Relaxed structures from a DFT study of the Si-terminated fluorite CoSi2(111) / 8.2 H atoms per nm² / Si-terminated fluorite CoSi2(111) junction

They can include metastable forms and reference structures, such as a clean host or a free molecule. Learned potentials proposed many of the starting structures, and made any amorphous part.

The stack (Co40H5Si80), relaxed in r2SCAN under constraints:
125
Lattice="6.5102 0 0 -3.2551 9.3966 0 0 0 37" pbc="T T F"
Si 2.17 0 6.5
Si 5.425 1.879 6.5
Si 2.17 3.759 6.5
Si -1.085 5.638 6.5
Si 2.17 7.517 6.5
Co 0 0 7.267
Co 3.255 1.879 7.267
Co 0 3.759 7.267
Co 3.255 5.638 7.267
Co 0 7.517 7.267
Si 4.34 0 8.034
Si 1.085 1.879 8.034
Si 4.34 3.759 8.034
Si 1.085 5.638 8.034
Si -2.17 7.517 8.034
Si 0 0 9.569
Si 3.255 1.879 9.569
Si 0 3.759 9.569
Si 3.255 5.638 9.569
Si 0 7.517 9.569
Co 4.34 0 10.336
Co 1.085 1.879 10.336
Co 4.34 3.759 10.336
Co 1.085 5.638 10.336
Co -2.17 7.517 10.336
Si 2.17 0 11.103
Si 5.425 1.879 11.103
Si 2.17 3.759 11.103
Si -1.085 5.638 11.103
Si 2.17 7.517 11.103
Si 1.079 1.875 12.641
Si 4.344 3.756 12.644
Si 1.099 5.634 12.639
Si -2.165 7.517 12.636
Si 1.086 9.394 12.638
Co 2.172 0.006 13.396
Co 5.415 1.87 13.431
Co 2.187 3.746 13.432
Co -1.073 5.64 13.405
Co 2.175 7.514 13.402
Si 0.025 3.758 14.109
Si 3.239 1.87 14.212
Si 3.26 5.638 14.165
Si 0.007 7.522 14.153
Si 3.253 9.388 14.161
H 5.166 3.733 15.63
Si 5.352 1.784 15.715
Si 2.1 3.745 15.73
Si -1.133 5.735 15.692
Si 2.163 7.504 15.682
Si -1.138 9.367 15.652
Co -0.164 3.757 16.478
Co 3.218 5.63 16.484
Co -0.016 7.535 16.472
Co 3.246 9.377 16.491
Co 3.151 1.849 16.6
Si 1.058 5.64 17.168
Si 1.121 9.311 17.203
Si 0.934 1.916 17.296
Si -2.185 7.524 17.277
Si 4.192 3.79 17.413
H 2.72 0.817 17.526
H 4.741 1.178 18.619
H -0.223 5.699 18.664
Si 0.014 0.015 18.81
Si -0.148 3.746 18.832
Si 3.15 5.772 18.757
Si -0.053 7.691 18.802
Si 3.095 2.064 18.971
Co 0.947 5.712 19.522
Co 4.326 0.165 19.579
Co 0.95 1.939 19.632
Co -2.204 7.581 19.609
Co 4.196 3.92 19.748
Si 2.111 0.078 20.408
Si 1.951 3.817 20.434
Si 2.106 7.593 20.367
Si 5.353 2.008 20.515
Si -1.133 5.766 20.496
H 3.532 4.924 20.556
Si 4.291 0.052 21.936
Si 1.018 5.694 21.93
Si -2.224 7.576 21.945
Si 1.015 1.911 21.971
Si 4.296 3.782 22.083
Co 2.126 0.045 22.7
Co 2.088 3.806 22.714
Co -1.134 5.693 22.746
Co 2.111 7.554 22.671
Co 5.368 1.909 22.764
Si 6.46 0.024 23.49
Si 3.179 1.921 23.499
Si -0.057 3.804 23.509
Si 3.19 5.69 23.495
Si -0.047 7.574 23.492
Si 2.116 0.042 25.032
Si 5.371 1.922 25.032
Si 2.116 3.801 25.032
Si -1.139 5.68 25.032
Si 2.116 7.56 25.032
Co 6.456 0.042 25.799
Co 3.201 1.922 25.799
Co -0.054 3.801 25.799
Co 3.201 5.68 25.799
Co -0.054 7.56 25.799
Si 4.286 0.042 26.567
Si 1.031 1.922 26.567
Si 4.286 3.801 26.567
Si 1.031 5.68 26.567
Si -2.224 7.56 26.567
Si 6.456 0.042 28.101
Si 3.201 1.922 28.101
Si -0.054 3.801 28.101
Si 3.201 5.68 28.101
Si -0.054 7.56 28.101
Co 4.286 0.042 28.868
Co 1.031 1.922 28.868
Co 4.286 3.801 28.868
Co 1.031 5.68 28.868
Co -2.224 7.56 28.868
Si 2.116 0.042 29.636
Si 5.371 1.922 29.636
Si 2.116 3.801 29.636
Si -1.139 5.68 29.636
Si 2.116 7.56 29.636

The stack (Co39H5Si78), relaxed in r2SCAN under constraints:
122
Lattice="6.5102 0 0 -3.2551 9.3966 0 0 0 37" pbc="T T F"
Si 2.17 0 6.5
Si 5.425 1.879 6.5
Si 2.17 3.759 6.5
Si -1.085 5.638 6.5
Si 2.17 7.517 6.5
Co 0 0 7.267
Co 3.255 1.879 7.267
Co 0 3.759 7.267
Co 3.255 5.638 7.267
Co 0 7.517 7.267
Si 4.34 0 8.034
Si 1.085 1.879 8.034
Si 4.34 3.759 8.034
Si 1.085 5.638 8.034
Si -2.17 7.517 8.034
Si 0 0 9.569
Si 3.255 1.879 9.569
Si 0 3.759 9.569
Si 3.255 5.638 9.569
Si 0 7.517 9.569
Co 4.34 0 10.336
Co 1.085 1.879 10.336
Co 4.34 3.759 10.336
Co 1.085 5.638 10.336
Co -2.17 7.517 10.336
Si 2.17 0 11.103
Si 5.425 1.879 11.103
Si 2.17 3.759 11.103
Si -1.085 5.638 11.103
Si 2.17 7.517 11.103
Si 4.339 0.005 12.639
Si 1.087 1.883 12.639
Si 4.347 3.758 12.638
Si 1.093 5.654 12.641
Si -2.171 7.523 12.639
Co 5.432 1.873 13.416
Co 2.173 3.771 13.4
Co -1.086 5.644 13.394
Co 2.179 7.54 13.427
Co -1.09 9.395 13.412
Si 3.254 1.888 14.138
Si 0.001 3.763 14.143
Si 0.004 0.012 14.205
Si 3.255 5.645 14.161
Si 0.003 7.516 14.158
Si 2.195 0.006 15.681
Si 5.407 1.868 15.707
Si 2.168 3.799 15.694
Si -1.079 5.629 15.675
Si 2.158 7.556 15.711
Co 3.237 1.876 16.437
Co -0.037 3.753 16.442
Co 3.251 5.662 16.464
Co 0.01 7.496 16.478
Co 0.035 0.01 16.553
Si 1.106 1.947 17.145
Si -2.139 7.524 17.099
Si 4.291 3.74 17.233
Si 1.074 5.584 17.236
Si 1.076 9.392 17.212
H 3.599 6.279 17.865
H 0.502 0.588 18.099
Si 3.199 1.765 18.745
Si -0.095 3.615 18.742
Si -0.253 7.41 18.779
H 2.453 8.484 19.338
Co 0.956 1.629 19.425
H 4.005 5.19 19.424
H 2.335 6.12 19.393
Co 4.218 3.639 19.541
Co 0.895 5.531 19.542
Co 1.033 9.235 19.5
Si 2.009 3.573 20.233
Si 5.304 1.752 20.273
Si -1.174 5.457 20.344
Si -1.115 9.274 20.259
Si 1.919 7.361 20.392
Si 0.933 1.697 21.763
Si 4.196 3.555 21.848
Si -2.337 7.325 21.806
Si 0.942 9.254 21.848
Si 0.934 5.426 21.882
Co -1.246 9.182 22.518
Co 5.294 1.707 22.585
Co 2.017 3.548 22.554
Co -1.256 5.474 22.569
Co 2.023 7.336 22.576
Si 3.099 1.675 23.343
Si -0.155 3.59 23.355
Si 3.095 5.442 23.364
Si -0.144 7.337 23.371
Si 3.119 9.221 23.358
Si 5.276 1.698 24.882
Si 2.021 3.577 24.882
Si -1.234 5.457 24.882
Si 2.021 7.336 24.882
Si -1.234 9.215 24.882
Co 3.106 1.698 25.65
Co -0.149 3.577 25.65
Co 3.106 5.457 25.65
Co -0.149 7.336 25.65
Co 3.106 9.215 25.65
Si 0.936 1.698 26.417
Si 4.191 3.577 26.417
Si 0.936 5.457 26.417
Si -2.319 7.336 26.417
Si 0.936 9.215 26.417
Si 3.106 1.698 27.951
Si -0.149 3.577 27.951
Si 3.106 5.457 27.951
Si -0.149 7.336 27.951
Si 3.106 9.215 27.951
Co 0.936 1.698 28.719
Co 4.191 3.577 28.719
Co 0.936 5.457 28.719
Co -2.319 7.336 28.719
Co 0.936 9.215 28.719
Si 5.276 1.698 29.486
Si 2.021 3.577 29.486
Si -1.234 5.457 29.486
Si 2.021 7.336 29.486
Si -1.234 9.215 29.486

The stack (Co39H5Si78), relaxed in r2SCAN under constraints:
122
Lattice="6.5102 0 0 -3.2551 9.3966 0 0 0 37" pbc="T T F"
Si 2.17 0 6.5
Si 5.425 1.879 6.5
Si 2.17 3.759 6.5
Si -1.085 5.638 6.5
Si 2.17 7.517 6.5
Co 0 0 7.267
Co 3.255 1.879 7.267
Co 0 3.759 7.267
Co 3.255 5.638 7.267
Co 0 7.517 7.267
Si 4.34 0 8.034
Si 1.085 1.879 8.034
Si 4.34 3.759 8.034
Si 1.085 5.638 8.034
Si -2.17 7.517 8.034
Si 0 0 9.569
Si 3.255 1.879 9.569
Si 0 3.759 9.569
Si 3.255 5.638 9.569
Si 0 7.517 9.569
Co 4.34 0 10.336
Co 1.085 1.879 10.336
Co 4.34 3.759 10.336
Co 1.085 5.638 10.336
Co -2.17 7.517 10.336
Si 2.17 0 11.103
Si 5.425 1.879 11.103
Si 2.17 3.759 11.103
Si -1.085 5.638 11.103
Si 2.17 7.517 11.103
Si 4.354 0.002 12.629
Si 1.1 1.876 12.63
Si 4.344 3.749 12.618
Si 1.042 5.637 12.622
Si -2.165 7.525 12.617
Co 5.437 1.884 13.416
Co 2.162 3.765 13.416
Co 2.162 7.51 13.415
Co -1.072 9.39 13.417
Co -1.138 5.637 13.497
Si 0.008 0.011 14.142
Si 3.263 1.867 14.142
Si 3.207 5.638 14.089
Si -0.023 3.751 14.181
Si -0.023 7.523 14.181
Si 2.159 3.743 15.606
Si 2.16 7.526 15.605
Si 5.492 1.902 15.689
Si -0.942 5.634 15.74
Si -1.018 9.367 15.69
Co 3.319 1.942 16.512
Co -3.191 9.326 16.512
H 3.444 3.53 16.609
Co 0.099 3.765 16.561
Co 0.1 7.503 16.56
H 3.446 7.739 16.608
H 4.279 5.633 16.855
Si 4.406 0.039 17.028
Si 1.151 1.832 17.028
Si 1.427 5.634 17.011
H -1.179 4.009 17.589
H -1.177 7.256 17.589
Si 4.234 5.631 18.546
Si 4.279 1.941 18.594
Si -2.23 9.321 18.593
Si 1.027 3.762 18.666
Si 1.027 7.5 18.666
Co 5.365 0.007 19.124
Co 2.11 1.859 19.125
Co -1.129 3.787 19.172
Co 2.124 5.632 19.206
Co -1.129 7.475 19.173
Si -0.064 1.867 20.016
Si 3.205 3.753 20.005
Si 3.205 7.511 20.005
Si -0.065 9.395 20.016
Si -0.065 5.632 20.058
Si 2.096 1.871 21.511
Si -1.162 3.756 21.527
Si 2.097 5.631 21.547
Si -1.162 7.505 21.527
Si 2.096 9.391 21.51
Co -0.079 1.872 22.266
Co 3.176 3.741 22.272
Co -0.081 5.631 22.298
Co 3.176 7.521 22.272
Co -0.078 9.39 22.266
Si 4.261 1.867 23.055
Si 1.004 3.747 23.058
Si 4.252 5.631 23.051
Si 1.004 7.514 23.057
Si -2.249 9.395 23.055
Si -0.087 1.874 24.587
Si 3.169 3.753 24.587
Si -0.087 5.632 24.587
Si 3.169 7.512 24.587
Si -0.087 9.391 24.587
Co 4.254 1.874 25.355
Co 0.999 3.753 25.355
Co 4.254 5.632 25.355
Co 0.999 7.512 25.355
Co -2.257 9.391 25.355
Si 2.084 1.874 26.122
Si -1.172 3.753 26.122
Si 2.084 5.632 26.122
Si -1.172 7.512 26.122
Si 2.084 9.391 26.122
Si 4.254 1.874 27.656
Si 0.999 3.753 27.656
Si 4.254 5.632 27.656
Si 0.999 7.512 27.656
Si -2.257 9.391 27.656
Co 2.084 1.874 28.423
Co -1.172 3.753 28.423
Co 2.084 5.632 28.423
Co -1.172 7.512 28.423
Co 2.084 9.391 28.423
Si -0.087 1.874 29.191
Si 3.169 3.753 29.191
Si -0.087 5.632 29.191
Si 3.169 7.512 29.191
Si -0.087 9.391 29.191

The stack (Co39H5Si78), relaxed in r2SCAN under constraints:
122
Lattice="6.5102 0 0 -3.2551 9.3966 0 0 0 37" pbc="T T F"
Si 2.17 0 6.5
Si 5.425 1.879 6.5
Si 2.17 3.759 6.5
Si -1.085 5.638 6.5
Si 2.17 7.517 6.5
Co 0 0 7.267
Co 3.255 1.879 7.267
Co 0 3.759 7.267
Co 3.255 5.638 7.267
Co 0 7.517 7.267
Si 4.34 0 8.034
Si 1.085 1.879 8.034
Si 4.34 3.759 8.034
Si 1.085 5.638 8.034
Si -2.17 7.517 8.034
Si 0 0 9.569
Si 3.255 1.879 9.569
Si 0 3.759 9.569
Si 3.255 5.638 9.569
Si 0 7.517 9.569
Co 4.34 0 10.336
Co 1.085 1.879 10.336
Co 4.34 3.759 10.336
Co 1.085 5.638 10.336
Co -2.17 7.517 10.336
Si 2.17 0 11.103
Si 5.425 1.879 11.103
Si 2.17 3.759 11.103
Si -1.085 5.638 11.103
Si 2.17 7.517 11.103
Si 1.092 1.894 12.634
Si 4.348 3.746 12.624
Si 1.081 5.636 12.617
Si -2.179 7.525 12.626
Si 1.098 9.375 12.64
Co 2.163 0.011 13.397
Co 5.428 1.855 13.425
Co 2.191 3.777 13.428
Co -1.086 5.638 13.411
Co 2.186 7.48 13.464
Si -0.001 3.728 14.114
Si -0.001 7.556 14.13
Si 0.009 0.001 14.195
Si 3.254 1.861 14.152
Si 3.272 5.627 14.182
Si -0.978 5.662 15.592
Si 2.139 0.079 15.713
Si 5.434 1.878 15.748
Si 2.101 3.762 15.658
Si 2.038 7.59 15.728
Co 3.236 1.947 16.468
Co 0.028 3.831 16.46
Co -0.118 7.552 16.476
Co 3.226 9.37 16.516
H 3.42 3.508 16.586
H -1.409 4.442 16.608
H -1.55 6.847 16.559
Si 1.147 5.717 17.233
Si 4.257 0.055 17.259
Si 1.028 1.908 17.269
H 3.76 7.01 18.113
H 3.878 4.557 18.152
Si 6.365 0.137 18.809
Si 3.157 1.983 18.778
Si -0.127 3.823 18.772
Si -0.143 7.644 18.779
Si 3.07 5.751 18.938
Co 0.944 5.744 19.526
Co -2.337 7.621 19.505
Co 4.201 0.115 19.575
Co 0.974 1.981 19.577
Co 4.202 3.908 19.551
Si 2.029 0.084 20.312
Si 5.289 2.016 20.306
Si 2.013 3.85 20.346
Si -1.193 5.77 20.34
Si 1.995 7.647 20.349
Si -2.31 7.634 21.835
Si 4.2 0.114 21.874
Si 0.947 1.982 21.874
Si 4.203 3.864 21.853
Si 0.943 5.744 21.86
Co 2.029 0.1 22.615
Co 5.287 1.993 22.615
Co 2.03 3.87 22.624
Co -1.231 5.755 22.61
Co 2.032 7.622 22.619
Si 6.369 0.108 23.383
Si 3.113 1.987 23.382
Si -0.145 3.873 23.383
Si 3.117 5.746 23.387
Si -0.14 7.625 23.386
Si 2.034 0.106 24.921
Si 5.289 1.986 24.921
Si 2.034 3.865 24.921
Si -1.221 5.744 24.921
Si 2.034 7.624 24.921
Co 6.374 0.106 25.688
Co 3.119 1.986 25.688
Co -0.136 3.865 25.688
Co 3.119 5.744 25.688
Co -0.136 7.624 25.688
Si 4.204 0.106 26.455
Si 0.949 1.986 26.455
Si 4.204 3.865 26.455
Si 0.949 5.744 26.455
Si -2.306 7.624 26.455
Si 6.374 0.106 27.99
Si 3.119 1.986 27.99
Si -0.136 3.865 27.99
Si 3.119 5.744 27.99
Si -0.136 7.624 27.99
Co 4.204 0.106 28.757
Co 0.949 1.986 28.757
Co 4.204 3.865 28.757
Co 0.949 5.744 28.757
Co -2.306 7.624 28.757
Si 2.034 0.106 29.524
Si 5.289 1.986 29.524
Si 2.034 3.865 29.524
Si -1.221 5.744 29.524
Si 2.034 7.624 29.524

The stack (Co40H5Si80), relaxed in r2SCAN under constraints:
125
Lattice="6.5102 0 0 -3.2551 9.3966 0 0 0 37" pbc="T T F"
Si 2.17 0 6.5
Si 5.425 1.879 6.5
Si 2.17 3.759 6.5
Si -1.085 5.638 6.5
Si 2.17 7.517 6.5
Co 0 0 7.267
Co 3.255 1.879 7.267
Co 0 3.759 7.267
Co 3.255 5.638 7.267
Co 0 7.517 7.267
Si 4.34 0 8.034
Si 1.085 1.879 8.034
Si 4.34 3.759 8.034
Si 1.085 5.638 8.034
Si -2.17 7.517 8.034
Si 0 0 9.569
Si 3.255 1.879 9.569
Si 0 3.759 9.569
Si 3.255 5.638 9.569
Si 0 7.517 9.569
Co 4.34 0 10.336
Co 1.085 1.879 10.336
Co 4.34 3.759 10.336
Co 1.085 5.638 10.336
Co -2.17 7.517 10.336
Si 2.17 0 11.103
Si 5.425 1.879 11.103
Si 2.17 3.759 11.103
Si -1.085 5.638 11.103
Si 2.17 7.517 11.103
Si 4.35 0.005 12.637
Si 1.073 1.875 12.645
Si 4.336 3.756 12.645
Si 1.09 5.626 12.638
Si -2.152 7.522 12.631
Co 2.183 -0.001 13.391
Co 5.408 1.883 13.44
Co 2.159 3.741 13.435
Co -1.073 5.641 13.41
Co 2.18 7.525 13.393
Si 3.251 5.658 14.084
Si 0.011 0 14.157
Si 3.248 1.863 14.214
Si -0.012 3.753 14.187
Si 0.025 7.514 14.156
H 3.892 4.49 15.583
Si -1.072 9.321 15.644
Si 5.421 1.839 15.732
Si 2.105 3.646 15.73
Si -0.971 5.651 15.699
Si 2.245 7.455 15.676
Co 3.337 5.521 16.439
Co -0.027 3.722 16.529
Co 0.081 7.489 16.485
Co -3.19 9.34 16.469
Co 3.225 1.784 16.599
Si 1.166 5.592 17.199
Si 1.207 9.276 17.183
Si 1.017 1.875 17.306
Si -2.107 7.456 17.252
Si 4.358 3.681 17.399
H 2.825 0.765 17.557
H 4.805 1.093 18.617
H -0.179 5.669 18.716
Si -3.1 9.371 18.745
Si -0.028 3.709 18.84
Si 3.255 5.659 18.8
Si 0.034 7.647 18.813
Si 3.188 2.019 18.971
Co 1.017 5.67 19.536
Co 4.467 0.101 19.642
Co 1.066 1.901 19.647
Co -2.137 7.533 19.589
Co 4.309 3.829 19.688
Si 2.188 0.029 20.411
Si 2.119 3.828 20.431
Si 2.184 7.469 20.383
H 5.653 0.127 20.485
Si 5.442 2.064 20.521
Si -1.143 5.681 20.487
Si 1.021 5.688 21.929
Si -2.218 7.569 21.936
Si 4.268 0.059 22.027
Si 1.035 1.932 21.975
Si 4.272 3.828 22.002
Co 2.106 0.048 22.705
Co 2.099 3.823 22.716
Co -1.137 5.703 22.74
Co 2.109 7.56 22.683
Co 5.36 1.944 22.758
Si 6.451 0.043 23.491
Si 3.181 1.942 23.5
Si -0.057 3.821 23.504
Si 3.196 5.699 23.497
Si -0.052 7.571 23.497
Si 2.116 0.056 25.033
Si 5.371 1.935 25.033
Si 2.116 3.814 25.033
Si -1.14 5.694 25.033
Si 2.116 7.573 25.033
Co 6.456 0.056 25.8
Co 3.201 1.935 25.8
Co -0.055 3.814 25.8
Co 3.201 5.694 25.8
Co -0.054 7.573 25.8
Si 4.286 0.056 26.567
Si 1.031 1.935 26.567
Si 4.286 3.814 26.567
Si 1.031 5.694 26.567
Si -2.225 7.573 26.567
Si 6.456 0.056 28.102
Si 3.201 1.935 28.102
Si -0.055 3.814 28.102
Si 3.201 5.694 28.102
Si -0.054 7.573 28.102
Co 4.286 0.056 28.869
Co 1.031 1.935 28.869
Co 4.286 3.814 28.869
Co 1.031 5.694 28.869
Co -2.225 7.573 28.869
Si 2.116 0.056 29.636
Si 5.371 1.935 29.636
Si 2.116 3.814 29.636
Si -1.14 5.694 29.636
Si 2.116 7.573 29.636

One of the parted halves (Co19H4Si38), relaxed in r2SCAN with the first 30 atoms held:
61
Lattice="6.5102 0 0 -3.2551 9.3966 0 0 0 37" pbc="T T F"
Si 2.17 0 6.5
Si 5.425 1.879 6.5
Si 2.17 3.759 6.5
Si -1.085 5.638 6.5
Si 2.17 7.517 6.5
Co 0 0 7.267
Co 3.255 1.879 7.267
Co 0 3.759 7.267
Co 3.255 5.638 7.267
Co 0 7.517 7.267
Si 4.34 0 8.034
Si 1.085 1.879 8.034
Si 4.34 3.759 8.034
Si 1.085 5.638 8.034
Si -2.17 7.517 8.034
Si 0 0 9.569
Si 3.255 1.879 9.569
Si 0 3.759 9.569
Si 3.255 5.638 9.569
Si 0 7.517 9.569
Co 4.34 0 10.336
Co 1.085 1.879 10.336
Co 4.34 3.759 10.336
Co 1.085 5.638 10.336
Co -2.17 7.517 10.336
Si 2.17 0 11.103
Si 5.425 1.879 11.103
Si 2.17 3.759 11.103
Si -1.085 5.638 11.103
Si 2.17 7.517 11.103
Si 1.102 1.892 12.64
Si 4.336 3.747 12.623
Si 1.06 5.635 12.628
Si -2.168 7.534 12.621
Si 1.102 9.383 12.641
Co 2.189 0.014 13.406
Co 5.434 1.869 13.403
Co 2.176 3.781 13.431
Co -1.12 5.638 13.433
Co 2.174 7.493 13.42
Si 0.016 0 14.146
Si 3.233 5.639 14.149
Si 3.269 1.882 14.181
Si -0.002 3.753 14.173
Si -0.002 7.524 14.175
Si 5.397 1.909 15.681
Si 2.152 3.753 15.69
Si -0.976 5.641 15.669
Si 2.153 7.523 15.682
Si -1.071 9.369 15.687
Co -3.243 9.379 16.415
Co 3.251 1.898 16.504
Co 0.006 3.772 16.483
Co 0.015 7.5 16.493
Si 1.306 5.634 17.04
Si 4.376 0.028 17.059
Si 1.055 1.847 17.068
H 2.494 1.89 17.944
H 0.35 3.073 17.935
H 0.38 8.209 17.939
H 1.943 5.634 18.389

One of the parted halves (Co20HSi40), relaxed in r2SCAN with the first 30 atoms held:
61
Lattice="6.5102 0 0 -3.2551 9.3966 0 0 0 37" pbc="T T F"
Si -0.087 1.874 24.587
Si 3.169 3.753 24.587
Si -0.087 5.632 24.587
Si 3.169 7.512 24.587
Si -0.087 9.391 24.587
Co 4.254 1.874 25.355
Co 0.999 3.753 25.355
Co 4.254 5.632 25.355
Co 0.999 7.512 25.355
Co -2.257 9.391 25.355
Si 2.084 1.874 26.122
Si -1.172 3.753 26.122
Si 2.084 5.632 26.122
Si -1.172 7.512 26.122
Si 2.084 9.391 26.122
Si 4.254 1.874 27.656
Si 0.999 3.753 27.656
Si 4.254 5.632 27.656
Si 0.999 7.512 27.656
Si -2.257 9.391 27.656
Co 2.084 1.874 28.423
Co -1.172 3.753 28.423
Co 2.084 5.632 28.423
Co -1.172 7.512 28.423
Co 2.084 9.391 28.423
Si -0.087 1.874 29.191
Si 3.169 3.753 29.191
Si -0.087 5.632 29.191
Si 3.169 7.512 29.191
Si -0.087 9.391 29.191
H -0.442 7.508 17.713
Si 0.97 0.022 18.591
Si 4.262 1.872 18.588
Si 1.006 3.743 18.587
Si 4.225 5.593 18.591
Si 1.043 7.506 18.582
Co -1.164 7.507 19.131
Co 2.089 1.861 19.232
Co -1.166 3.757 19.232
Co 2.079 5.638 19.235
Co 2.079 9.376 19.236
Si -0.091 1.873 20
Si 3.164 3.745 20.001
Si -0.084 5.629 19.999
Si 3.211 7.507 20
Si -0.084 9.385 19.999
Si 2.081 1.866 21.525
Si -1.174 3.749 21.525
Si 2.087 5.627 21.524
Si -1.169 7.506 21.49
Si 2.087 9.384 21.525
Co -0.09 1.87 22.298
Co 3.165 3.745 22.298
Co -0.089 5.635 22.289
Co 3.182 7.505 22.292
Co -0.089 9.376 22.289
Si 4.249 1.862 23.04
Si 0.993 3.754 23.04
Si 4.255 5.625 23.041
Si 1.009 7.506 23.042
Si -2.255 9.388 23.041

One of the parted halves (Co19H3Si38), relaxed in r2SCAN with the first 30 atoms held:
60
Lattice="6.5102 0 0 -3.2551 9.3966 0 0 0 37" pbc="T T F"
Si 2.17 0 6.5
Si 5.425 1.879 6.5
Si 2.17 3.759 6.5
Si -1.085 5.638 6.5
Si 2.17 7.517 6.5
Co 0 0 7.267
Co 3.255 1.879 7.267
Co 0 3.759 7.267
Co 3.255 5.638 7.267
Co 0 7.517 7.267
Si 4.34 0 8.034
Si 1.085 1.879 8.034
Si 4.34 3.759 8.034
Si 1.085 5.638 8.034
Si -2.17 7.517 8.034
Si 0 0 9.569
Si 3.255 1.879 9.569
Si 0 3.759 9.569
Si 3.255 5.638 9.569
Si 0 7.517 9.569
Co 4.34 0 10.336
Co 1.085 1.879 10.336
Co 4.34 3.759 10.336
Co 1.085 5.638 10.336
Co -2.17 7.517 10.336
Si 2.17 0 11.103
Si 5.425 1.879 11.103
Si 2.17 3.759 11.103
Si -1.085 5.638 11.103
Si 2.17 7.517 11.103
Si 1.108 1.893 12.645
Si 4.339 3.749 12.619
Si 1.061 5.644 12.629
Si -2.165 7.532 12.62
Si 1.098 9.374 12.635
Co 2.188 0.018 13.397
Co 5.437 1.859 13.385
Co 2.178 3.787 13.437
Co 2.178 7.493 13.439
Co -1.115 5.641 13.456
Si 0.022 0 14.144
Si 0.003 3.744 14.118
Si 3.231 5.638 14.148
Si 3.27 1.89 14.17
Si -0.003 7.535 14.177
Si 2.191 0.038 15.684
Si 5.439 1.852 15.657
Si 2.127 3.761 15.72
Si -1.031 5.715 15.717
Si 2.153 7.486 15.707
Co -0.07 3.757 16.346
Co 3.263 9.34 16.419
Co 3.276 1.933 16.484
Co -0.018 7.571 16.481
Si 1.061 1.87 16.999
Si 1.155 5.638 17.024
Si 4.381 0.035 17.078
H 3.692 1.263 17.947
H 0.351 8.222 17.941
H 1.638 5.569 18.433

One of the parted halves (Co20H2Si40), relaxed in r2SCAN with the first 30 atoms held:
62
Lattice="6.5102 0 0 -3.2551 9.3966 0 0 0 37" pbc="T T F"
Si -0.087 1.874 24.587
Si 3.169 3.753 24.587
Si -0.087 5.632 24.587
Si 3.169 7.512 24.587
Si -0.087 9.391 24.587
Co 4.254 1.874 25.355
Co 0.999 3.753 25.355
Co 4.254 5.632 25.355
Co 0.999 7.512 25.355
Co -2.257 9.391 25.355
Si 2.084 1.874 26.122
Si -1.172 3.753 26.122
Si 2.084 5.632 26.122
Si -1.172 7.512 26.122
Si 2.084 9.391 26.122
Si 4.254 1.874 27.656
Si 0.999 3.753 27.656
Si 4.254 5.632 27.656
Si 0.999 7.512 27.656
Si -2.257 9.391 27.656
Co 2.084 1.874 28.423
Co -1.172 3.753 28.423
Co 2.084 5.632 28.423
Co -1.172 7.512 28.423
Co 2.084 9.391 28.423
Si -0.087 1.874 29.191
Si 3.169 3.753 29.191
Si -0.087 5.632 29.191
Si 3.169 7.512 29.191
Si -0.087 9.391 29.191
H -0.438 3.726 17.719
H -0.437 7.529 17.721
Si 0.972 0.021 18.603
Si 4.227 1.836 18.603
Si 1.047 3.75 18.593
Si 4.198 5.628 18.615
Si 1.048 7.506 18.595
Co -1.164 3.753 19.129
Co -1.164 7.505 19.131
Co 2.078 1.873 19.231
Co 2.08 5.628 19.241
Co 2.078 9.385 19.233
Si -0.09 1.874 20.011
Si 3.202 3.743 20.011
Si -0.079 5.629 19.999
Si 3.202 7.516 20.011
Si -0.091 9.386 20.011
Si 2.084 1.87 21.527
Si -1.169 3.75 21.496
Si 2.092 5.628 21.53
Si -1.17 7.507 21.498
Si 2.084 9.388 21.528
Co -0.091 1.88 22.292
Co 3.181 3.747 22.295
Co -0.092 5.628 22.278
Co 3.179 7.51 22.295
Co -0.091 9.378 22.292
Si 4.252 1.863 23.044
Si 1.004 3.755 23.044
Si 4.257 5.63 23.045
Si 1.002 7.503 23.045
Si -2.259 9.395 23.044

One of the parted halves (Co19H5Si38), relaxed in r2SCAN with the first 30 atoms held:
62
Lattice="6.5102 0 0 -3.2551 9.3966 0 0 0 37" pbc="T T F"
Si 2.17 0 6.5
Si 5.425 1.879 6.5
Si 2.17 3.759 6.5
Si -1.085 5.638 6.5
Si 2.17 7.517 6.5
Co 0 0 7.267
Co 3.255 1.879 7.267
Co 0 3.759 7.267
Co 3.255 5.638 7.267
Co 0 7.517 7.267
Si 4.34 0 8.034
Si 1.085 1.879 8.034
Si 4.34 3.759 8.034
Si 1.085 5.638 8.034
Si -2.17 7.517 8.034
Si 0 0 9.569
Si 3.255 1.879 9.569
Si 0 3.759 9.569
Si 3.255 5.638 9.569
Si 0 7.517 9.569
Co 4.34 0 10.336
Co 1.085 1.879 10.336
Co 4.34 3.759 10.336
Co 1.085 5.638 10.336
Co -2.17 7.517 10.336
Si 2.17 0 11.103
Si 5.425 1.879 11.103
Si 2.17 3.759 11.103
Si -1.085 5.638 11.103
Si 2.17 7.517 11.103
Si 1.094 1.902 12.638
Si 4.337 3.751 12.617
Si 1.067 5.648 12.628
Si -2.159 7.531 12.623
Si 1.092 9.378 12.636
Co 2.173 0.029 13.395
Co 5.422 1.86 13.393
Co 2.187 3.792 13.441
Co 2.196 7.499 13.437
Co -1.1 5.639 13.46
Si 0.001 3.744 14.092
Si 3.255 5.647 14.147
Si 0.014 -0.001 14.176
Si 3.256 1.889 14.189
Si 0.007 7.549 14.154
Si 5.38 1.829 15.648
Si 2.145 0.02 15.668
Si 2.07 3.754 15.707
Si -1.083 5.723 15.743
Si 2.161 7.521 15.705
Co -0.162 3.732 16.319
Co -0.024 7.559 16.434
Co 3.204 1.895 16.537
Co 3.225 9.377 16.512
H 4.935 4.428 16.708
Si 1.011 1.924 17.025
Si 1.159 5.623 16.994
Si 1.067 9.382 17.088
H 0.245 0.654 17.941
H 0.311 8.163 17.947
H 3.562 1.19 17.965
H 1.567 5.557 18.425
